Relaxed point defects in ZnGeN2 (I-42d)

Each is one defect in a periodic cell, named by the atoms that it adds and removes. Nearby atoms may have rearranged, and its site needn't be the most stable one. Unless it was free, the lattice is the bulk crystal's, which may come from another functional.

N in place of one Zn atom (Ge20N41Zn19, charge -2, atomic moments summing to 0.7 μB), loosely relaxed in r2SCAN:
80
Lattice="-4.5519 0 8.7426 -9.1039 4.5519 0 -6.8279 -6.8279 -4.3713" pbc="T T T"
N -12.69 -3.422 -3.278
N -14.527 -0.969 -3.007
Zn -11.389 -4.555 -2.191
Ge -9.119 -2.274 -2.193
Zn -11.426 -0.002 -2.214
Zn -6.898 -4.53 -2.126
Ge -13.648 -2.33 -2.104
N -7.993 -5.848 -1.082
N -14.808 -3.335 -1.06
N -10.24 -3.285 -1.094
N -5.698 -3.269 -1.091
N -12.496 -1.292 -1.068
N -7.975 -1.267 -1.102
N -3.423 -1.304 -1.101
N -10.272 1.239 -1.112
Zn -9.125 -4.573 0.01
Ge -15.958 -2.309 0.002
Ge -11.365 -2.286 0.02
Ge -6.828 -2.261 -0.006
Zn -13.666 -0.014 -0.018
Zn -9.114 0.013 -0.013
Zn -4.527 -0.026 0
Ge -11.371 2.274 0.007
Ge -6.855 2.256 -0.03
N -10.392 -5.682 1.108
N -12.378 -3.417 1.08
N -7.833 -3.412 1.073
N -14.936 -1.153 1.063
N -10.365 -1.128 1.088
N -5.828 -1.14 1.102
N -12.412 1.105 1.074
N -7.837 1.123 1.095
N -3.293 1.14 1.102
N -10.432 3.343 1.134
Zn -9.122 2.295 2.14
Ge -11.411 -4.575 2.234
Zn -13.679 -2.319 2.162
Zn -9.096 -2.261 2.173
Zn -4.536 -2.276 2.185
Ge -15.926 -0.006 2.159
Ge -11.398 -0.009 2.177
Ge -6.828 0.006 2.192
Ge -2.266 -0.033 2.151
Zn -18.278 -2.278 2.258
N -12.655 -5.483 3.187
N -10.264 -3.472 3.241
N -17.045 -0.993 3.247
N -12.542 -1.039 3.246
N -14.795 0.998 3.249
N -14.852 -3.524 3.292
N -7.968 -1.002 3.272
N -3.43 -0.999 3.287
N -10.26 0.987 3.274
N -5.693 1.006 3.288
Ge -9.172 -4.579 4.285
Ge -13.678 -0.034 4.337
Ge -13.677 -4.561 4.35
Zn -15.982 -2.273 4.369
Zn -11.4 -2.273 4.371
Zn -6.83 -2.283 4.357
N -19.546 -1.56 4.44
Ge -9.118 -0.006 4.366
Ge -4.554 -0.004 4.391
Zn -6.832 2.243 4.417
Zn -11.402 2.267 4.378
N -8.107 -3.409 5.404
N -12.682 1.081 5.416
N -12.671 -3.416 5.463
N -14.686 -1.151 5.453
N -5.564 -1.163 5.451
N -10.122 -1.147 5.459
N -8.119 1.11 5.47
N -10.126 3.396 5.466
Ge -9.099 -2.298 6.529
Zn -11.382 0.016 6.546
Ge -13.662 2.239 6.546
Zn -6.803 -0.031 6.593
Ge -9.122 2.259 6.564
N -12.408 3.092 7.484
N -10.208 1.221 7.673

N in place of one Ge atom (Ge19N41Zn20, charge +1), loosely relaxed in r2SCAN:
80
Lattice="-4.5519 0 8.7426 -9.1039 4.5519 0 -6.8279 -6.8279 -4.3713" pbc="T T T"
N -14.697 -1.134 -3.27
N -12.731 -3.398 -3.191
Zn -11.381 -4.544 -2.17
Ge -9.085 -2.271 -2.174
Zn -11.373 -0.002 -2.187
Zn -6.814 -4.583 -2.108
Ge -13.739 -2.224 -2.108
N -10.212 -3.296 -1.085
N -5.682 -3.273 -1.079
N -12.515 -1.275 -1.078
N -3.419 -1.26 -1.095
N -7.955 -1.244 -1.09
N -10.236 1.281 -1.106
N -7.77 -5.994 -0.888
N -15.008 -3.124 -0.888
Zn -9.072 -4.587 0.014
Zn -13.697 -4.516 0.021
N -15.939 -2.285 0.006
Ge -11.361 -2.286 0
Ge -6.82 -2.254 -0.001
Zn -13.686 -0.032 -0.02
Zn -9.101 0.026 0.003
Zn -4.531 0.045 -0.007
Ge -11.386 2.271 -0.011
Ge -6.843 2.317 -0.004
N -16.773 -3.209 0.882
N -15.101 -1.359 0.88
N -10.391 -5.69 1.066
N -12.384 -3.417 1.078
N -7.827 -3.417 1.072
N -10.363 -1.138 1.083
N -5.823 -1.095 1.08
N -12.403 1.12 1.076
N -7.85 1.193 1.112
N -10.358 3.395 1.091
N -3.215 1.136 1.168
Zn -18.187 -2.259 2.102
Zn -13.696 -2.307 2.127
Ge -15.994 -0.093 2.112
Ge -11.385 -4.557 2.176
Zn -9.1 -2.282 2.182
Zn -4.567 -2.278 2.161
Ge -2.209 -0.054 2.246
Ge -11.389 -0.018 2.17
Ge -6.844 0.025 2.183
Zn -9.128 2.302 2.248
N -12.546 -1.047 3.23
N -14.807 0.913 3.179
N -12.526 -5.56 3.268
N -10.242 -3.558 3.267
N -14.791 -3.528 3.313
N -17.092 -1.046 3.277
N -7.966 -1.007 3.267
N -3.432 -1.005 3.275
N -10.261 0.988 3.281
N -5.724 1.04 3.284
Zn -6.828 -2.321 4.316
Ge -13.658 -0.026 4.336
Zn -11.359 2.308 4.334
Ge -13.634 -4.558 4.394
Ge -9.118 -4.565 4.371
Zn -15.963 -2.284 4.428
Zn -11.39 -2.296 4.367
Ge -9.111 -0.014 4.365
Ge -4.582 0.008 4.354
N -5.578 -1.156 5.425
N -12.646 1.147 5.416
N -12.625 -3.444 5.511
N -8.1 -3.428 5.453
N -14.65 -1.144 5.466
N -10.117 -1.145 5.458
N -8.11 1.143 5.45
Ge -9.1 -2.277 6.55
Zn -11.372 0.023 6.543
Zn -6.832 -0.004 6.541
Ge -13.659 2.276 6.524
Ge -9.052 2.356 6.501
N -10.232 1.365 7.598
N -12.496 3.304 7.585
Zn -4.551 -0.011 8.715

N in place of one Ge atom (Ge19N41Zn20, charge -1), loosely relaxed in r2SCAN:
80
Lattice="-4.5519 0 8.7426 -9.1039 4.5519 0 -6.8279 -6.8279 -4.3713" pbc="T T T"
N -12.654 -3.414 -3.284
N -14.667 -1.125 -3.294
Zn -6.791 -4.561 -2.178
Zn -11.39 -4.547 -2.184
Ge -13.695 -2.284 -2.183
Ge -9.103 -2.289 -2.18
Zn -11.385 -0.013 -2.201
N -14.874 -3.274 -1.174
N -10.219 -3.312 -1.079
N -5.693 -3.271 -1.101
N -12.513 -1.285 -1.116
N -7.967 -1.279 -1.094
N -3.419 -1.267 -1.098
N -10.246 1.266 -1.114
N -7.835 -6.013 -1.023
N -16.101 -2.17 -0.234
Zn -9.063 -4.574 0.045
Zn -13.751 -4.469 -0.027
Ge -11.391 -2.29 -0.01
Ge -6.825 -2.278 0.005
Zn -13.663 -0.009 -0.005
Zn -9.115 -0.005 -0.011
Zn -4.546 0.007 0.007
Ge -11.383 2.264 -0.021
Ge -6.824 2.269 -0.007
N -10.37 -5.686 1.085
N -12.399 -3.418 1.081
N -7.825 -3.413 1.098
N -10.385 -1.148 1.079
N -5.82 -1.141 1.098
N -12.372 1.149 1.087
N -7.836 1.121 1.075
N -3.249 1.134 1.128
N -10.37 3.403 1.054
N -14.793 -1.003 1.179
Zn -13.712 -2.269 2.141
Ge -11.389 -4.545 2.171
Zn -18.163 -2.273 2.156
Zn -9.104 -2.273 2.181
Zn -4.56 -2.302 2.19
Ge -2.276 -0.072 2.17
Ge -15.88 -0.001 2.188
Ge -11.398 -0.017 2.179
Ge -6.832 0.004 2.186
Zn -9.118 2.273 2.18
N -12.515 -5.555 3.271
N -14.801 -3.562 3.275
N -10.25 -3.542 3.27
N -17.062 -0.987 3.279
N -12.51 -1.016 3.298
N -7.972 -1.003 3.277
N -3.429 -1.009 3.279
N -10.252 0.989 3.254
N -5.712 1.024 3.285
N -14.805 1.05 3.341
Ge -13.66 -4.557 4.362
Ge -9.099 -4.546 4.358
Zn -20.472 -2.276 4.354
Zn -15.937 -2.283 4.355
Zn -11.391 -2.284 4.377
Zn -6.833 -2.249 4.397
Ge -13.659 -0.003 4.372
Ge -9.113 0.01 4.363
Ge -4.562 0.015 4.366
Zn -11.374 2.257 4.37
N -12.648 -3.45 5.49
N -8.108 -3.406 5.465
N -14.656 -1.159 5.462
N -10.114 -1.135 5.457
N -5.549 -1.114 5.478
N -12.66 1.123 5.473
N -8.109 1.144 5.454
N -10.217 3.372 5.46
Zn -6.844 0.021 6.549
Ge -9.139 2.318 6.506
Ge -9.111 -2.267 6.551
Zn -11.377 0.008 6.563
Ge -13.646 2.28 6.553
N -10.229 1.261 7.659
N -12.517 3.283 7.653

N in place of one Ge atom (Ge19N41Zn20, charge -3), loosely relaxed in r2SCAN:
80
Lattice="-4.5519 0 8.7426 -9.1039 4.5519 0 -6.8279 -6.8279 -4.3713" pbc="T T T"
N -12.723 -3.412 -3.209
N -14.675 -1.149 -3.246
Zn -11.371 -4.553 -2.195
Zn -6.857 -4.57 -2.151
Ge -9.127 -2.283 -2.193
Zn -11.408 -0.015 -2.166
Ge -13.802 -2.325 -2.065
N -8.156 -5.603 -1.253
N -10.286 -3.25 -1.094
N -5.705 -3.262 -1.103
N -12.58 -1.281 -1.079
N -7.98 -1.275 -1.101
N -3.412 -1.286 -1.097
N -10.228 1.285 -1.104
N -14.934 -3.448 -0.918
Zn -4.582 -0.008 -0.051
Zn -9.082 -4.549 0.005
N -15.814 -2.731 -0.042
Ge -11.426 -2.278 0.001
Ge -6.847 -2.289 0.003
Zn -13.712 0.012 0.019
Zn -9.119 -0.013 -0.01
Ge -11.361 2.294 0.009
Ge -6.827 2.294 -0.007
N -3.361 1.124 1.003
N -10.356 -5.697 1.104
N -12.388 -3.428 1.122
N -7.84 -3.388 1.124
N -10.396 -1.149 1.087
N -5.827 -1.141 1.077
N -7.835 1.125 1.069
N -12.355 1.163 1.09
N -10.363 3.444 1.077
N -14.707 -0.933 1.303
Zn -17.997 -2.282 1.986
Ge -11.361 -4.564 2.2
Zn -13.694 -2.259 2.192
Zn -9.109 -2.276 2.194
Zn -4.556 -2.286 2.189
Ge -15.865 0.024 2.198
Ge -11.406 -0.014 2.182
Ge -6.821 -0.002 2.177
Ge -2.272 0.084 2.176
Zn -9.142 2.256 2.16
N -3.407 -1.005 3.247
N -12.506 -5.553 3.297
N -10.231 -3.556 3.301
N -14.803 -3.546 3.288
N -17.057 -1.006 3.267
N -12.485 -0.992 3.333
N -7.962 -1 3.281
N -10.235 0.97 3.255
N -5.674 0.986 3.28
N -14.814 1.102 3.379
Zn -11.363 2.274 4.303
Ge -9.096 -4.592 4.386
Ge -13.669 -4.548 4.382
Zn -20.447 -2.278 4.361
Zn -15.967 -2.288 4.388
Zn -11.374 -2.277 4.379
Zn -6.839 -2.236 4.43
Ge -13.668 0.021 4.368
Ge -9.096 0.003 4.375
Ge -4.513 -0.008 4.367
Zn -6.795 2.216 4.423
N -9.877 3.38 5.135
N -12.666 -3.368 5.428
N -8.108 -3.42 5.474
N -14.68 -1.122 5.467
N -10.1 -1.137 5.464
N -5.531 -1.113 5.487
N -12.627 1.148 5.455
N -8.064 1.076 5.501
Ge -9.084 2.29 6.52
Ge -9.112 -2.282 6.562
Zn -11.385 -0.005 6.553
Zn -6.799 -0.014 6.601
Ge -13.618 2.29 6.551
N -10.263 1.283 7.619
N -12.439 3.324 7.581

N in place of one Ge atom (Ge19N41Zn20, charge -2, atomic moments summing to 0.8 μB), loosely relaxed in r2SCAN:
80
Lattice="-4.5519 0 8.7426 -9.1039 4.5519 0 -6.8279 -6.8279 -4.3713" pbc="T T T"
N -14.638 -1.073 -3.356
N -12.67 -3.42 -3.269
Zn -11.386 -4.547 -2.177
Zn -6.773 -4.533 -2.21
Ge -9.103 -2.293 -2.175
Ge -13.684 -2.217 -2.242
Zn -11.384 -0.003 -2.21
N -7.727 -5.975 -1.215
N -14.994 -3.116 -1.232
N -10.199 -3.331 -1.067
N -5.676 -3.255 -1.102
N -12.506 -1.279 -1.124
N -7.968 -1.282 -1.082
N -3.407 -1.258 -1.098
N -10.252 1.257 -1.118
N -15.996 -2.368 -0.502
Zn -8.941 -4.683 -0.017
Zn -13.827 -4.418 -0.025
Ge -11.385 -2.299 -0.02
Ge -6.82 -2.284 0.013
Zn -13.677 -0.021 0.008
Zn -9.118 -0.005 -0.009
Ge -11.383 2.259 -0.025
Ge -6.835 2.252 0.003
Zn -4.527 -0.039 0.073
N -10.384 3.397 1.041
N -10.349 -5.672 1.081
N -12.42 -3.415 1.061
N -7.818 -3.427 1.091
N -5.827 -1.165 1.141
N -10.393 -1.147 1.076
N -12.374 1.15 1.086
N -7.85 1.119 1.109
N -3.25 1.141 1.13
N -14.789 -1.031 1.171
Ge -11.384 -4.533 2.15
Zn -13.741 -2.282 2.15
Zn -18.169 -2.264 2.199
Zn -9.086 -2.271 2.15
Zn -4.539 -2.306 2.22
Ge -15.847 -0.02 2.165
Ge -11.409 -0.016 2.181
Ge -6.834 0.001 2.206
Ge -2.239 -0.041 2.174
Zn -9.148 2.26 2.15
N -10.25 -3.512 3.242
N -12.509 -5.537 3.264
N -14.81 -3.581 3.297
N -17.045 -0.967 3.277
N -12.513 -1.015 3.302
N -7.982 -1.001 3.288
N -3.415 -0.988 3.278
N -10.262 0.997 3.257
N -5.733 1.048 3.306
N -14.805 1.053 3.351
Ge -9.075 -4.499 4.319
Zn -15.946 -2.287 4.346
Zn -11.382 -6.804 4.371
Ge -13.655 -4.549 4.371
Zn -11.383 -2.266 4.37
Zn -6.818 -2.236 4.397
Ge -13.67 -0.009 4.377
Ge -9.121 0.024 4.371
Ge -4.547 0.03 4.371
Zn -11.365 2.278 4.399
N -12.641 -3.416 5.469
N -8.1 -3.38 5.462
N -14.668 -1.17 5.467
N -10.118 -1.12 5.464
N -5.537 -1.103 5.483
N -12.679 1.103 5.486
N -8.121 1.155 5.467
N -10.366 3.218 5.698
Zn -6.837 0.033 6.546
Ge -9.106 -2.249 6.554
Zn -11.381 0.02 6.584
Ge -13.639 2.281 6.562
Ge -9.193 2.268 6.586
N -12.566 3.268 7.715
N -10.226 1.171 7.768

Zn in place of one N atom (Ge20N39Zn21, charge +3), relaxed in r2SCAN:
80
Lattice="-4.5519 0 8.7426 -9.1039 4.5519 0 -6.8279 -6.8279 -4.3713" pbc="T T T"
N -12.664 -3.421 -3.316
Zn -11.325 -4.579 -2.165
Ge -9.098 -2.255 -2.18
Zn -11.364 0.001 -2.182
Zn -6.965 -4.439 -2.061
Ge -13.568 -2.407 -1.981
N -7.936 -5.849 -1.116
N -14.81 -3.347 -1.053
N -10.235 -3.275 -1.104
N -5.682 -3.298 -1.106
N -12.489 -1.265 -1.061
N -7.954 -1.269 -1.092
N -3.407 -1.275 -1.077
N -10.232 1.281 -1.089
Zn -9.094 -4.541 -0.012
Ge -15.925 -2.291 0.013
Ge -11.337 -2.284 0.033
Ge -6.818 -2.265 0.003
Zn -13.661 0 0.016
Zn -9.108 -0.008 -0.018
Zn -4.539 -0.02 0.013
Ge -6.818 2.136 0.003
Ge -11.416 2.226 0.007
N -10.375 -5.67 1.071
N -12.378 -3.414 1.088
N -7.826 -3.418 1.082
N -14.92 -1.155 1.089
N -10.366 -1.116 1.091
N -5.811 -1.147 1.096
N -12.407 1.115 1.105
N -7.843 1.099 1.11
N -3.265 1.13 1.084
N -10.411 3.353 1.13
Zn -18.193 -2.285 1.977
Zn -9.065 -2.21 2.133
Ge -11.37 -4.535 2.17
Zn -13.636 -2.275 2.184
Zn -4.549 -2.279 2.194
Ge -15.897 0.013 2.153
Ge -11.385 -0.007 2.195
Ge -6.818 -0.025 2.198
Ge -2.292 -0.017 2.193
Zn -9.113 2.229 2.191
N -10.261 -3.456 3.236
N -12.524 -5.526 3.257
N -14.786 -3.555 3.264
N -17.08 -0.988 3.272
N -12.531 -0.997 3.281
N -7.954 -1.011 3.295
N -3.413 -1.007 3.292
N -14.808 1.005 3.288
N -10.246 0.99 3.281
N -5.684 1.015 3.261
Ge -9.034 -4.303 4.28
Ge -13.662 -4.541 4.373
Zn -15.806 -2.266 4.357
Zn -11.403 -2.23 4.379
Zn -6.789 -2.242 4.365
Ge -13.649 0.016 4.372
Ge -9.108 -0.006 4.368
Ge -4.556 0.008 4.357
Zn -6.802 2.218 4.424
Zn -11.379 2.25 4.355
Zn -18.497 -2.03 4.469
N -10.095 3.385 5.445
N -12.651 -3.402 5.452
N -8.071 -3.371 5.503
N -14.65 -1.118 5.474
N -10.109 -1.138 5.463
N -5.546 -1.111 5.479
N -8.106 1.127 5.467
N -12.646 1.152 5.476
Zn -11.381 -0.01 6.541
Zn -6.865 -0.01 6.533
Ge -13.668 2.272 6.542
Ge -9.114 -2.24 6.577
Ge -9.097 2.262 6.556
N -10.222 1.237 7.637
N -12.483 3.291 7.691
Zn -4.906 -0.145 8.594

Zn in place of one N atom (Ge20N39Zn21, charge -1), loosely relaxed in r2SCAN:
80
Lattice="-4.5519 0 8.7426 -9.1039 4.5519 0 -6.8279 -6.8279 -4.3713" pbc="T T T"
Zn -14.93 -1.145 -3.297
N -12.56 -3.494 -3.24
Zn -11.307 -4.581 -2.152
Ge -9.15 -2.211 -2.192
Zn -11.427 0.011 -2.205
Ge -13.591 -2.372 -2.074
Zn -7.173 -4.443 -2.014
N -5.707 -3.305 -1.154
N -10.195 -3.277 -1.066
N -3.443 -1.296 -1.09
N -7.964 -1.242 -1.108
N -10.247 1.267 -1.096
N -8.037 -5.891 -0.958
N -14.751 -3.43 -0.95
N -12.422 -1.3 -1.04
Zn -13.654 -0.051 -0.075
Ge -15.902 -2.343 0.028
Ge -6.796 -2.24 -0.038
Zn -9.083 0.037 -0.001
Zn -4.531 0.018 -0.003
Ge -11.44 2.208 -0.005
Ge -6.807 2.293 0.03
Zn -9.106 -4.539 0.081
Ge -11.317 -2.272 0.051
N -14.879 -1.16 1.046
N -10.363 -5.691 1.127
N -12.351 -3.405 1.107
N -7.767 -3.387 1.052
N -10.33 -1.085 1.096
N -5.805 -1.116 1.079
N -12.44 1.083 1.077
N -3.235 1.118 1.095
N -7.817 1.151 1.103
N -10.455 3.296 1.124
Zn -9.023 -2.208 2.124
Ge -15.85 0.011 2.118
Ge -11.346 -4.523 2.204
Zn -18.189 -2.258 2.222
Zn -13.645 -2.288 2.184
Zn -4.535 -2.262 2.167
Ge -11.389 -0.005 2.182
Ge -6.794 0.031 2.188
Ge -2.254 -0.026 2.201
Zn -9.078 2.286 2.211
N -10.181 -3.419 3.146
N -12.612 -5.516 3.156
N -16.974 -0.968 3.181
N -14.76 1.029 3.249
N -14.809 -3.537 3.282
N -12.521 -1.006 3.279
N -7.933 -0.965 3.27
N -3.414 -1.021 3.283
N -10.26 1.005 3.274
N -5.648 0.999 3.302
Ge -9.012 -4.467 4.266
Zn -11.359 -2.3 4.335
Zn -6.768 -2.226 4.33
Ge -13.655 -4.542 4.361
Zn -15.967 -2.258 4.37
Ge -13.657 0.011 4.357
Ge -9.119 -0.001 4.353
Ge -4.513 -0.002 4.393
Zn -11.372 2.274 4.382
Zn -6.775 2.203 4.476
N -12.723 -3.326 5.433
N -8.01 -3.309 5.414
N -10.125 -1.139 5.441
N -14.695 -1.089 5.45
N -5.524 -1.129 5.48
N -12.651 1.14 5.464
N -8.136 1.095 5.486
N -10.123 3.393 5.502
Ge -9.103 -2.284 6.503
Zn -11.37 0.01 6.541
Zn -6.873 -0.043 6.515
Ge -13.647 2.268 6.568
Ge -9.107 2.263 6.574
N -10.255 1.266 7.657
N -12.534 3.302 7.69
Zn -4.896 -0.132 8.59

Zn in place of one N atom (Ge20N39Zn21, charge -3), loosely relaxed in r2SCAN:
80
Lattice="-4.5519 0 8.7426 -9.1039 4.5519 0 -6.8279 -6.8279 -4.3713" pbc="T T T"
Zn -15.852 -2.252 -4.24
N -12.558 -3.474 -3.438
Zn -6.766 -4.591 -2.181
Zn -11.404 -4.488 -2.209
Ge -9.138 -2.263 -2.167
Zn -11.504 -0.007 -2.227
Ge -14.075 -1.92 -2.073
N -10.245 -3.284 -1.074
N -7.997 -1.254 -1.076
N -10.282 1.263 -1.11
N -7.998 -5.846 -1.023
N -14.792 -3.364 -0.996
N -5.683 -3.172 -1.015
N -12.505 -1.271 -1.048
N -3.4 -1.196 -1.027
Zn -13.629 -4.568 0.026
Zn -9.106 -4.541 0.009
Ge -15.93 -2.326 0.035
Ge -11.392 -2.27 0.006
Ge -6.848 -2.24 0.037
Zn -13.643 0.031 -0.038
Zn -9.138 0.023 -0.004
Ge -6.797 2.226 -0.041
Ge -11.388 2.278 0.01
Zn -4.547 0.026 0.058
N -14.865 -1.138 1.016
N -10.377 -5.695 1.08
N -12.354 -3.453 1.089
N -7.825 -3.421 1.098
N -10.356 -1.135 1.094
N -5.835 -1.108 1.13
N -12.398 1.145 1.106
N -7.834 1.135 1.078
N -3.259 1.138 1.127
N -10.388 3.382 1.115
Zn -18.223 -2.367 2.026
Zn -13.644 -2.306 2.113
Ge -11.34 -4.551 2.22
Zn -9.082 -2.284 2.189
Zn -4.57 -2.279 2.189
Ge -15.924 -0.071 2.15
Ge -11.388 -0.02 2.165
Ge -6.837 0.032 2.199
Ge -2.256 -0.009 2.207
Zn -9.071 2.302 2.193
N -16.815 -1.367 2.993
N -14.674 -3.682 3.191
N -10.274 -3.431 3.224
N -12.558 -1.011 3.244
N -10.246 0.979 3.248
N -12.464 -5.612 3.281
N -7.963 -0.991 3.262
N -3.424 -1.016 3.279
N -14.829 0.997 3.255
N -5.674 1.023 3.266
Zn -15.658 -2.395 4.291
Ge -13.694 -0.009 4.337
Zn -11.397 2.224 4.331
Ge -13.587 -4.614 4.386
Zn -11.446 -2.257 4.368
Zn -6.858 -2.281 4.355
Ge -9.118 -0.017 4.354
Ge -4.555 0.007 4.362
Zn -17.966 -1.782 4.48
Ge -9.626 -4.311 4.85
N -5.554 -1.145 5.437
N -12.682 1.11 5.421
N -10.103 3.287 5.417
N -12.703 -3.39 5.486
N -8.1 -3.237 5.523
N -14.679 -1.116 5.47
N -10.147 -1.116 5.452
N -8.08 1.066 5.451
Zn -11.425 -0.014 6.53
Ge -13.682 2.244 6.535
Ge -9.084 2.198 6.536
Ge -9.111 -2.17 6.621
Zn -6.789 -0.013 6.563
N -10.233 1.183 7.606
N -12.513 3.204 7.596

Zn in place of one N atom (Ge20N39Zn21, charge -2, atomic moments summing to 0.6 μB), loosely relaxed in r2SCAN:
80
Lattice="-4.5519 0 8.7426 -9.1039 4.5519 0 -6.8279 -6.8279 -4.3713" pbc="T T T"
Zn -14.958 -1.129 -3.287
N -12.545 -3.52 -3.242
Ge -9.158 -2.205 -2.185
Zn -11.454 0.001 -2.21
Zn -11.298 -4.585 -2.145
Ge -13.626 -2.378 -2.127
Zn -7.099 -4.411 -2.013
N -10.198 -3.274 -1.057
N -5.698 -3.233 -1.097
N -12.443 -1.32 -1.056
N -3.436 -1.286 -1.094
N -7.975 -1.227 -1.099
N -10.26 1.255 -1.108
N -8.041 -5.875 -0.952
N -14.755 -3.431 -0.95
Zn -13.674 -0.058 -0.105
Ge -15.902 -2.331 0.016
Ge -11.335 -2.273 0.048
Ge -6.8 -2.202 -0.011
Zn -9.096 0.046 0.005
Zn -4.522 0.018 0.001
Ge -11.443 2.207 -0.012
Ge -6.805 2.287 0.019
Zn -9.1 -4.531 0.082
N -14.881 -1.159 1.049
N -10.358 -5.69 1.13
N -12.351 -3.414 1.117
N -7.771 -3.37 1.061
N -10.34 -1.086 1.093
N -5.801 -1.087 1.108
N -12.449 1.074 1.067
N -3.23 1.118 1.1
N -7.819 1.154 1.104
N -10.457 3.292 1.109
Zn -9.037 -2.206 2.13
Ge -15.857 0.015 2.117
Ge -11.343 -4.535 2.219
Zn -18.19 -2.255 2.24
Zn -13.652 -2.297 2.182
Zn -4.527 -2.259 2.163
Ge -11.399 -0.007 2.178
Ge -6.796 0.05 2.204
Ge -2.229 -0.017 2.193
Zn -9.084 2.296 2.204
N -10.183 -3.42 3.15
N -12.606 -5.532 3.168
N -16.974 -0.957 3.187
N -14.756 1.03 3.241
N -14.806 -3.547 3.288
N -12.522 -1.021 3.273
N -7.937 -0.96 3.27
N -3.403 -1.015 3.274
N -10.264 1.002 3.268
N -5.643 1.007 3.318
Ge -9.038 -4.481 4.3
Zn -11.36 -2.316 4.349
Zn -6.768 -2.225 4.325
Ge -13.664 -0.006 4.345
Ge -13.638 -4.548 4.372
Zn -15.978 -2.263 4.368
Ge -9.124 0.001 4.353
Ge -4.5 -0.002 4.394
Zn -11.368 2.28 4.38
Zn -6.778 2.211 4.481
N -12.736 -3.314 5.449
N -8.005 -3.294 5.41
N -14.708 -1.088 5.45
N -10.127 -1.137 5.44
N -12.649 1.118 5.435
N -5.517 -1.135 5.469
N -8.136 1.092 5.485
N -10.117 3.396 5.502
Ge -9.104 -2.281 6.507
Zn -11.372 0.009 6.538
Zn -6.858 -0.044 6.518
Ge -13.65 2.235 6.544
Ge -9.104 2.261 6.575
N -12.52 3.239 7.633
N -10.247 1.253 7.654
Zn -4.807 -0.161 8.593

Zn in place of one Ge atom (Ge19N40Zn21, charge -2), relaxed in r2SCAN:
80
Lattice="-4.5519 0 8.7426 -9.1039 4.5519 0 -6.8279 -6.8279 -4.3713" pbc="T T T"
Zn -15.926 -2.274 -4.348
N -12.618 -3.416 -3.322
N -14.64 -1.137 -3.283
Zn -11.381 -4.554 -2.197
Zn -6.836 -4.585 -2.177
Ge -13.655 -2.316 -2.188
Ge -9.113 -2.288 -2.194
Zn -11.383 -0.004 -2.186
N -8.026 -5.751 -1.157
N -14.726 -3.355 -1.168
N -10.255 -3.275 -1.093
N -5.693 -3.279 -1.105
N -12.514 -1.269 -1.107
N -7.971 -1.284 -1.101
N -3.41 -1.28 -1.098
N -10.243 1.267 -1.095
Zn -9.089 -4.576 -0.015
Zn -13.67 -4.534 -0.02
Zn -15.926 -2.279 -0.005
Ge -11.394 -2.275 -0.003
Ge -6.835 -2.294 -0.003
Zn -13.677 -0.02 0.01
Zn -9.106 -0.01 -0.007
Zn -4.554 -0.022 0.004
Ge -11.373 2.279 0.006
Ge -6.817 2.26 -0.003
N -10.374 -5.693 1.108
N -12.381 -3.415 1.101
N -7.838 -3.408 1.102
N -5.828 -1.159 1.095
N -10.379 -1.141 1.093
N -12.377 1.143 1.089
N -7.829 1.11 1.076
N -3.308 1.128 1.061
N -10.385 3.419 1.088
N -14.855 -1.072 1.156
Ge -11.378 -4.552 2.189
Zn -18.171 -2.286 2.18
Zn -13.682 -2.262 2.167
Zn -9.1 -2.277 2.187
Zn -4.545 -2.281 2.195
Ge -15.891 0 2.177
Ge -11.382 0.005 2.187
Ge -6.822 -0.004 2.184
Ge -2.266 0.035 2.194
Zn -9.09 2.302 2.193
N -12.511 -5.558 3.285
N -14.789 -3.563 3.264
N -10.24 -3.544 3.284
N -17.058 -0.982 3.278
N -12.503 -0.995 3.294
N -7.964 -1.002 3.282
N -3.412 -1.008 3.27
N -14.798 1.041 3.317
N -10.237 1.005 3.268
N -5.676 0.99 3.278
Zn -15.922 -2.279 4.332
Ge -13.668 -4.556 4.367
Ge -9.094 -4.556 4.371
Zn -11.383 -2.275 4.372
Zn -6.824 -2.257 4.389
Ge -13.657 0.008 4.371
Ge -9.1 0.015 4.371
Ge -4.533 -0.004 4.373
Zn -11.355 2.295 4.388
N -12.658 -3.404 5.444
N -8.096 -3.406 5.465
N -14.663 -1.138 5.457
N -10.104 -1.136 5.458
N -5.545 -1.128 5.481
N -12.656 1.132 5.474
N -8.093 1.13 5.472
N -10.177 3.353 5.53
Ge -9.139 2.278 6.547
Ge -9.107 -2.278 6.557
Zn -11.379 0 6.558
Zn -6.828 0.01 6.562
Ge -13.645 2.278 6.569
N -10.24 1.229 7.669
N -12.528 3.276 7.677
